Relaxed surfaces of LaCo2Ga9 (P6/mmm)

Miller indices refer to the conventional cell with roughly a = 7.8 Å, c = 3.8 Å. A slab's termination, or an adsorbate's site, needn't be the most stable one. Unless it was free, the lattice is the bulk crystal's, which may come from another functional.

A (20-21) slab (10 Co, 45 Ga and 5 La atoms), relaxed in PBEsol:
60
Lattice="7.7859 0 0 3.8929 10.1509 0 0 0 27.4006" pbc="T T F"
Co 7.786 2.895 7.964
Ga 7.786 0.502 8.223
Ga 2.117 2.108 8.175
Ga 5.669 2.108 8.175
Ga 6.401 4.822 8.292
Ga 9.17 4.822 8.292
Ga 7.786 7.393 8.402
Ga 6.287 9.587 8.831
Ga 9.284 9.587 8.831
La 3.893 6.994 9.035
Ga 3.893 3.882 9.331
Co 3.893 1.41 9.442
Ga 7.786 3.05 10.3
Co 7.786 5.873 10.27
Ga 6.35 7.772 10.93
Ga 9.222 7.772 10.93
Ga 1.93 4.95 11.019
Ga 5.856 4.95 11.019
Ga 7.786 10.099 11.144
Ga 2.397 2.26 11.289
Ga 5.389 2.26 11.289
La 3.893 9.901 11.561
Co 3.893 4.285 11.963
Ga 3.893 6.754 12.072
Ga 7.786 6.077 12.711
Co 7.786 8.667 12.889
Ga 2.426 0.533 13.546
Ga 5.36 0.533 13.546
Ga 3.893 2.836 13.7
La 7.786 2.836 13.7
Ga 5.839 7.911 13.7
Ga 9.732 7.911 13.7
Ga 2.426 5.139 13.854
Ga 5.36 5.139 13.854
Co 3.893 7.156 14.512
Ga 3.893 9.745 14.689
Ga 7.786 9.068 15.328
Co 3.893 1.386 15.437
La 7.786 5.922 15.84
Ga 2.397 3.412 16.112
Ga 5.389 3.412 16.112
Ga 3.893 5.724 16.256
Ga 1.93 0.722 16.382
Ga 5.856 0.722 16.382
Ga 5.329 8.051 16.47
Ga 10.242 8.051 16.47
Ga 7.786 2.622 17.101
Co 3.893 9.95 17.131
Co 3.893 4.262 17.959
Ga 3.893 1.79 18.069
La 7.786 8.829 18.366
Ga 2.394 6.236 18.569
Ga 5.392 6.236 18.569
Ga 3.893 8.429 18.998
Ga 1.385 0.85 19.108
Ga 6.401 0.85 19.108
Ga 2.117 3.564 19.226
Ga 5.669 3.564 19.226
Ga 7.786 5.17 19.177
Co 7.786 2.777 19.437

A (10-11) slab (16 Co, 72 Ga and 8 La atoms), relaxed in PBEsol:
96
Lattice="7.7859 0 0 0 15.4737 0 0 0 28.8658" pbc="T T F"
Ga 3.893 0.37 7.75
La 0 0.332 8.203
Ga 0 3.503 8.674
Ga 2.396 2.334 8.787
Ga 5.39 2.334 8.787
Ga 3.893 11.385 8.79
Ga 1.751 12.878 8.915
Ga 6.035 12.878 8.915
Co 3.893 13.794 8.905
Ga 2.099 5.007 9.168
Ga 5.687 5.007 9.168
Ga 1.657 10.166 9.182
Ga 6.128 10.166 9.182
Co 0 5.832 9.343
Ga 1.463 7.594 9.894
Ga 6.323 7.594 9.894
Co 3.893 3.902 10.044
Co 0 11.71 9.955
Ga 2.431 15.325 10.138
Ga 5.355 15.325 10.138
Ga 3.893 6.252 10.723
Ga 0 13.988 10.806
Ga 3.893 1.944 11.121
Ga 0 9.691 11.166
Ga 3.893 12.947 11.188
La 3.893 9.239 11.334
La 0 1.711 11.497
Ga 0 5.09 11.542
Ga 1.549 11.765 11.921
Ga 6.237 11.765 11.921
Ga 2.408 4.057 12.096
Ga 5.378 4.057 12.096
Co 0 7.632 12.13
Co 3.893 15.45 12.236
Ga 2.021 6.731 12.596
Ga 5.764 6.731 12.596
Ga 1.972 14.373 12.696
Ga 5.814 14.373 12.696
Co 0 13.424 13.255
Co 3.893 5.718 13.385
Ga 2.447 1.608 13.54
Ga 5.339 1.608 13.54
Ga 1.487 9.307 13.5
Ga 6.299 9.307 13.5
Ga 0 0.283 14.235
La 3.893 11.648 14.23
Ga 3.893 8.105 14.316
Ga 0 11.433 14.356
Ga 3.893 3.745 14.509
Ga 0 7.073 14.549
La 0 3.53 14.635
Ga 3.893 14.895 14.63
Ga 1.446 13.57 15.326
Ga 6.34 13.57 15.326
Ga 2.406 5.871 15.365
Ga 5.38 5.871 15.365
Co 0 9.461 15.481
Co 3.893 1.755 15.611
Ga 1.921 0.806 16.17
Ga 5.865 0.806 16.17
Ga 1.872 8.447 16.27
Ga 5.914 8.447 16.27
Co 0 15.202 16.63
Co 3.893 7.546 16.736
Ga 1.485 11.122 16.77
Ga 6.301 11.122 16.77
Ga 2.344 3.414 16.945
Ga 5.442 3.414 16.945
Ga 3.893 10.088 17.324
La 3.893 13.467 17.369
La 0 5.939 17.532
Ga 0 2.232 17.678
Ga 3.893 5.488 17.7
Ga 0 13.235 17.745
Ga 3.893 1.19 18.06
Ga 0 8.926 18.143
Ga 1.462 15.327 18.727
Ga 6.324 15.327 18.727
Co 0 11.276 18.822
Co 3.893 3.468 18.911
Ga 2.43 7.584 18.972
Ga 5.356 7.584 18.972
Co 3.893 9.347 19.523
Ga 2.236 5.013 19.684
Ga 5.55 5.013 19.684
Ga 1.794 10.172 19.697
Ga 5.992 10.172 19.697
Co 0 1.384 19.961
Ga 2.142 2.301 19.95
Ga 5.644 2.301 19.95
Ga 0 3.794 20.076
Ga 1.497 12.845 20.079
Ga 6.289 12.845 20.079
Ga 3.893 11.676 20.192
La 3.893 14.847 20.662
Ga 0 14.809 21.116

A (10-10) slab (8 Co, 36 Ga and 4 La atoms), relaxed in PBEsol:
48
Lattice="7.5879 0 0 3.7939 7.7859 0 0 0 29.1255" pbc="T T F"
Ga 3.794 4.875 7.846
La 7.588 0.128 8.534
Ga 1.925 2.532 9.115
Ga 5.663 2.532 9.115
Ga 5.909 5.371 9.152
Ga 9.266 5.371 9.152
Co 3.794 3.828 10
Co 7.588 3.845 9.98
Ga 5.801 7.719 10.673
Ga 9.375 7.719 10.673
Ga 3.794 1.834 11.055
Ga 3.794 5.786 11.114
Ga 7.588 1.922 11.198
Ga 7.588 5.686 11.315
Ga 1.939 3.811 11.725
Ga 5.649 3.811 11.725
Co 3.794 7.719 12.312
Co 7.588 7.724 12.34
Ga 1.917 1.428 13.153
Ga 5.671 1.428 13.153
Ga 5.666 6.217 13.165
Ga 9.51 6.217 13.165
La 3.794 3.808 14.563
La 7.588 3.777 14.563
Ga 7.588 7.695 14.563
Ga 3.794 7.773 14.563
Ga 1.917 1.428 15.972
Ga 5.671 1.428 15.972
Ga 5.666 6.217 15.96
Ga 9.51 6.217 15.96
Co 3.794 7.719 16.813
Co 7.588 7.724 16.785
Ga 1.939 3.811 17.4
Ga 5.649 3.811 17.4
Ga 7.588 5.686 17.811
Ga 7.588 1.922 17.927
Ga 3.794 5.786 18.011
Ga 3.794 1.834 18.071
Ga 5.801 7.719 18.452
Ga 9.375 7.719 18.452
Co 3.794 3.828 19.125
Co 7.588 3.845 19.145
Ga 1.925 2.532 20.01
Ga 5.663 2.532 20.01
Ga 5.909 5.371 19.974
Ga 9.266 5.371 19.974
La 7.588 0.128 20.592
Ga 3.794 4.875 21.28

A (30-31) slab (12 Co, 54 Ga and 6 La atoms), relaxed in PBEsol with the first 28 atoms held:
72
Lattice="7.7859 0 0 3.8929 13.2291 0 0 0 27.2424" pbc="T T F"
La 0 0 11.687
Ga 3.893 0 11.687
Co 3.893 4.41 11.687
Co 7.786 8.819 11.687
Ga 6.308 10.886 11.92
Ga 9.264 10.886 11.92
Ga 7.786 6.318 12.189
Ga 5.839 8.247 12.654
Ga 9.732 8.247 12.654
Ga 3.893 10.176 13.12
Ga 2.415 5.607 13.388
Ga 5.371 5.607 13.388
Ga 3.893 3.264 13.621
La 7.786 3.264 13.621
Co 3.893 7.674 13.621
Co 7.786 12.084 13.621
Ga 2.415 0.921 13.854
Ga 5.371 0.921 13.854
Ga 7.786 9.582 14.123
Ga 5.839 11.511 14.588
Ga 9.732 11.511 14.588
Ga 7.786 0.211 15.054
Ga 5.371 8.871 15.322
Ga 10.201 8.871 15.322
Co 3.893 2.119 15.555
Ga 3.893 6.528 15.555
La 7.786 6.528 15.555
Co 3.893 10.938 15.555
Ga 8.794 6.483 7.704
Co 7.857 2.087 8.038
Ga 1.526 3.971 7.988
Ga 6.546 4.082 8.112
Ga 2.184 1.35 8.322
Ga 5.728 1.408 8.337
La 4.047 6.149 8.456
Ga 3.939 12.963 8.464
Ga 3.969 3.334 9.248
Ga 6.337 12.168 9.476
Ga 9.301 12.161 9.481
Ga 7.783 10.008 9.556
Co 3.953 0.964 9.695
Co 7.754 5.637 9.687
Ga 6.406 7.683 9.836
Ga 9.257 7.708 9.94
La 3.995 9.904 10.014
Ga 7.822 2.887 10.251
Ga 1.892 4.905 10.675
Ga 5.917 4.877 10.76
Ga 3.905 6.867 11.319
Ga 2.435 2.282 11.354
Ga 5.391 2.269 11.385
Ga 2.441 4.202 15.91
Ga 5.35 4.205 15.901
Ga 7.787 12.889 16.114
Ga 1.974 1.534 16.585
Ga 5.815 1.541 16.582
Ga 7.786 3.646 16.905
La 7.765 9.933 17.182
Ga 5.293 12.171 17.407
Ga 10.277 12.17 17.397
Co 7.786 0.952 17.502
Co 3.899 5.503 17.524
Ga 3.893 9.795 17.703
Ga 2.428 7.549 17.768
Ga 5.357 7.549 17.777
Ga 3.897 2.943 18.105
Ga 7.789 6.702 18.792
Ga 2.141 5.04 18.879
Ga 5.652 5.035 18.884
Ga 1.36 2.402 18.994
Ga 6.432 2.398 19
Co 7.79 4.353 19.179
